Relaxed surfaces of B2N3F4Be2H3 (P3)

Miller indices refer to the conventional cell with roughly a = 5.0 Å, c = 26.5 Å. A slab's termination, or an adsorbate's site, needn't be the most stable one. Unless it was free, the lattice is the bulk crystal's, which may come from another functional.

A (0001) slab (8 B, 8 Be, 16 F, 12 H and 12 N atoms), relaxed in r2SCAN+rVV10 with the first 30 atoms held:
56
Lattice="4.9972 0 0 -2.4986 4.3277 0 0 0 36.7065" pbc="T T F"
F 2.499 1.443 11.729
N 0 2.885 11.893
H -0.823 2.406 12.26
H 0.826 2.412 12.26
H -0.003 3.838 12.26
F 1.135 1.97 14.653
F -1.36 2.36 14.653
F 0.225 4.326 14.653
Be 2.499 1.443 15.216
Be 0 2.885 15.188
F 2.499 1.443 16.723
N 0 2.885 16.902
H -0.824 2.406 17.268
H 0.827 2.411 17.268
H -0.003 3.838 17.268
F 1.135 1.97 19.664
F -1.36 2.359 19.664
F 0.225 4.326 19.664
Be 2.499 1.443 20.227
Be 0 2.885 20.199
F 2.499 1.443 21.735
N 0 2.885 21.913
H -0.824 2.406 22.279
H 0.827 2.411 22.279
H -0.003 3.838 22.279
F 1.135 1.969 24.672
F -1.361 2.361 24.672
F 0.226 4.326 24.672
Be 2.499 1.443 25.236
Be 0 2.885 25.206
B 0 0 6.676
B 2.499 0 6.676
N 1.25 0.721 6.67
N 3.748 0.722 6.67
B -1.25 2.164 6.676
B 1.249 2.164 6.676
N 0 2.885 6.674
N 2.498 2.885 6.67
F 2.725 0.001 9.657
F 1.137 1.968 9.657
F 3.634 2.359 9.657
Be 2.499 1.443 10.215
Be 0 2.885 10.165
F 2.499 1.443 26.758
N 0 2.885 26.923
H -0.823 2.395 27.279
H 0.836 2.418 27.279
H -0.013 3.842 27.279
N 0 0 30.061
N 2.499 0 30.064
B 0 1.443 30.07
B 2.499 1.443 30.058
N -1.249 2.164 30.064
N 1.249 2.164 30.064
B -1.249 3.606 30.07
B 1.249 3.606 30.07

A (0001) slab (8 B, 8 Be, 16 F, 12 H and 12 N atoms), relaxed in r2SCAN+rVV10 with the first 30 atoms held:
56
Lattice="4.9972 0 0 -2.4986 4.3277 0 0 0 37.2668" pbc="T T F"
F 2.714 0.001 12.918
F 1.142 1.976 12.918
F 3.639 2.35 12.918
Be 0 2.885 13.444
Be 2.499 1.443 13.492
F 2.499 1.443 14.997
N 0 2.885 15.161
H -0.823 2.406 15.528
H 0.826 2.412 15.528
H -0.003 3.838 15.528
F 1.135 1.97 17.921
F -1.36 2.36 17.921
F 0.225 4.326 17.921
Be 2.499 1.443 18.484
Be 0 2.885 18.456
F 2.499 1.443 19.991
N 0 2.885 20.17
H -0.824 2.406 20.536
H 0.827 2.411 20.536
H -0.003 3.838 20.536
F 1.135 1.97 22.932
F -1.36 2.359 22.932
F 0.225 4.326 22.932
Be 2.499 1.443 23.495
Be 0 2.885 23.467
F 2.499 1.443 25.003
N 0 2.885 25.181
H -0.824 2.406 25.546
H 0.827 2.411 25.546
H -0.003 3.838 25.546
N 0 0 6.669
N 2.499 0 6.669
B 0 1.443 6.671
B 2.499 1.443 6.671
N -1.249 2.164 6.669
N 1.249 2.164 6.669
B -1.249 3.606 6.671
B 1.249 3.606 6.671
N 1.25 0.721 9.949
N 3.748 0.722 9.949
N 2.498 2.885 9.949
B 0 0 9.954
B 2.499 0 9.955
B -1.25 2.164 9.955
B 1.249 2.164 9.955
N 0 2.885 9.953
F 1.129 1.959 27.987
F -1.367 2.37 27.987
F 0.237 4.326 27.987
Be 2.499 1.443 28.537
Be 0 2.885 28.503
F 2.499 1.443 30.054
N 0 2.885 30.231
H -0.822 2.394 30.583
H 0.836 2.419 30.583
H -0.014 3.843 30.583
